Relaxed structures: P-4m2 Ga2AsP(100) [zincblende (110)] on P-4m2 AlInP2(100) [zincblende (110)]

1 cell of Ga2AsP(100) on 1 of AlInP2(100), with [010] along [010]; the film is strained by +2.3% and +2.2% in the plane and −1.0% along its normal. The learned potential PET-MAD placed the film on the substrate, for up to three pairs of terminations. DFT then relaxed up to 6 Å on each side of the interface, with the rest of the substrate held and the rest of the film rigid, and the same atoms of each slab alone.

The interface (5 Al, 6 As, 12 Ga, 5 In and 16 P atoms), relaxed in r2SCAN+rVV10:
44
Lattice="3.9996 0 0 0 5.688 0 0 0 56" pbc="T T F"
P 1.995 3.938 7.229
In 3.994 5.266 7.811
Al 2.001 2.82 9.318
P 0 1.528 9.367
P 2.001 4.105 11.36
In 0.002 5.67 11.407
P 0 1.55 13.375
Al 2 2.844 13.375
In 0 0 15.375
P 2 4.138 15.375
P 0 1.55 17.375
Al 2 2.844 17.375
In 0 0 19.375
P 2 4.138 19.375
P 0 1.544 21.381
Al 2 2.842 21.369
In 0 0.008 23.393
P 1.999 4.14 23.361
P 0 1.535 25.424
Al 2 2.868 25.372
Ga 0.001 0.037 27.248
P 2.001 4.367 27.242
As 0.001 1.526 29.191
Ga 2.001 2.978 29.189
Ga 0.002 0.035 31.127
P 2.002 4.37 31.126
As 0.001 1.528 33.064
Ga 2.002 2.973 33.062
Ga 0.004 0.045 35
P 2.003 4.374 34.998
As 0.001 1.528 36.937
Ga 2.002 2.973 36.935
Ga 0.004 0.045 38.874
P 2.003 4.374 38.871
As 0.001 1.528 40.81
Ga 2.002 2.973 40.808
Ga 0.004 0.045 42.747
P 2.003 4.374 42.744
As 0.003 1.499 44.706
Ga 2.004 2.96 44.658
P 2.001 4.384 46.594
Ga 0.004 0.049 46.719
Ga 1.995 2.569 48.084
As 3.994 1.391 48.798

The strained slab of P-4m2 Ga2AsP(100) [zincblende (110)] alone (6 As, 12 Ga and 6 P atoms), relaxed in r2SCAN+rVV10:
24
Lattice="3.9996 0 0 0 5.688 0 0 0 35.84" pbc="T T F"
P 1.998 4.233 7.088
Ga 3.998 5.354 7.623
As 0 1.552 9.13
Ga 2 2.99 9.109
Ga 0.001 0.029 11.086
P 2.001 4.358 11.084
As 0.001 1.527 13.02
Ga 2.002 2.972 13.018
Ga 0.004 0.044 14.956
P 2.003 4.373 14.954
As 0.001 1.527 16.893
Ga 2.002 2.972 16.891
Ga 0.004 0.044 18.83
P 2.003 4.373 18.827
As 0.001 1.527 20.766
Ga 2.002 2.972 20.764
Ga 0.004 0.044 22.703
P 2.003 4.373 22.7
Ga 2.004 2.959 24.614
As 0.002 1.498 24.662
P 2.001 4.383 26.55
Ga 0.004 0.047 26.675
Ga 1.995 2.568 28.04
As 3.994 1.39 28.754

The interface (5 Al, 6 As, 12 Ga, 5 In and 16 P atoms), relaxed in r2SCAN+rVV10:
44
Lattice="3.9996 0 0 0 5.688 0 0 0 56" pbc="T T F"
P 1.995 3.938 7.263
In 3.994 5.266 7.846
P 0 1.528 9.401
Al 2.001 2.82 9.352
P 2.001 4.105 11.394
In 0.002 5.67 11.442
P 0 1.55 13.409
Al 2 2.844 13.409
In 0 0 15.409
P 2 4.138 15.409
P 0 1.55 17.409
Al 2 2.844 17.409
In 0 0 19.409
P 2 4.138 19.409
P 0.001 1.539 21.427
Al 2.001 2.837 21.393
P 2.001 4.145 23.372
In 0.001 0.009 23.454
Al 2.002 2.865 25.362
P 0.002 1.546 25.487
As 2.004 4.383 27.303
Ga 0.004 0.133 27.389
P 0.005 1.543 29.298
Ga 2.004 2.894 29.257
Ga 0.004 0.144 31.222
As 2.005 4.385 31.203
P 0.005 1.541 33.15
Ga 2.006 2.9 33.153
Ga 0.004 0.14 35.087
As 2.003 4.383 35.089
P 0.005 1.541 37.023
Ga 2.006 2.9 37.026
Ga 0.004 0.14 38.96
As 2.003 4.383 38.962
P 0.005 1.541 40.897
Ga 2.006 2.9 40.899
Ga 0.004 0.14 42.834
As 2.003 4.383 42.836
P 0.004 1.522 44.767
Ga 2.006 2.887 44.764
Ga 0.004 0.148 46.743
As 2.002 4.398 46.719
Ga 1.998 2.525 48.24
P 3.997 1.394 48.767

The strained slab of P-4m2 Ga2AsP(100) [zincblende (110)] alone (6 As, 12 Ga and 6 P atoms), relaxed in r2SCAN+rVV10:
24
Lattice="3.9996 0 0 0 5.688 0 0 0 35.84" pbc="T T F"
As 1.998 4.241 7.088
Ga 3.998 5.422 7.8
Ga 2.006 2.905 9.167
P 0.004 1.552 9.287
Ga 0.006 0.135 11.223
As 2.005 4.361 11.178
P 0.005 1.545 13.136
Ga 2.006 2.904 13.139
Ga 0.004 0.144 15.073
As 2.003 4.387 15.075
P 0.005 1.545 17.009
Ga 2.006 2.904 17.012
Ga 0.004 0.144 18.946
As 2.003 4.387 18.948
P 0.005 1.545 20.883
Ga 2.006 2.904 20.885
Ga 0.004 0.144 22.819
As 2.003 4.387 22.821
P 0.005 1.526 24.753
Ga 2.006 2.891 24.75
Ga 0.004 0.152 26.729
As 2.002 4.402 26.704
Ga 1.998 2.529 28.226
P 3.997 1.398 28.753

The interface (5 Al, 6 As, 12 Ga, 5 In and 16 P atoms), relaxed in r2SCAN+rVV10:
44
Lattice="3.9996 0 0 0 5.688 0 0 0 56" pbc="T T F"
P 3.997 1.447 7.129
Al 1.998 2.474 7.803
In 0.002 0.021 9.254
P 2 4.163 9.421
P 0.001 1.526 11.341
Al 2.001 2.829 11.398
In 0 0 13.37
P 2 4.138 13.37
P 0 1.55 15.37
Al 2 2.844 15.37
In 0 0 17.37
P 2 4.138 17.37
P 0 1.55 19.369
Al 2 2.844 19.369
In 0.003 0.007 21.379
P 2.003 4.147 21.359
Al 2.004 2.849 23.349
P 0.005 1.552 23.389
P 2.006 4.162 25.328
In 0.006 0.021 25.414
Ga 2.008 2.887 27.318
P 0.009 1.564 27.437
Ga 0.01 0.153 29.334
As 2.01 4.4 29.259
P 0.011 1.559 31.246
Ga 2.011 2.911 31.213
Ga 0.012 0.155 33.164
As 2.011 4.399 33.166
P 0.013 1.557 35.1
Ga 2.014 2.916 35.103
Ga 0.012 0.155 37.037
As 2.011 4.399 37.039
P 0.013 1.557 38.973
Ga 2.014 2.916 38.976
Ga 0.012 0.155 40.91
As 2.011 4.399 40.912
P 0.013 1.557 42.847
Ga 2.014 2.916 42.849
Ga 0.014 0.142 44.76
As 2.012 4.37 44.809
P 0.011 1.567 46.696
Ga 2.014 2.919 46.822
Ga 0.005 5.44 48.186
As 2.004 4.262 48.9
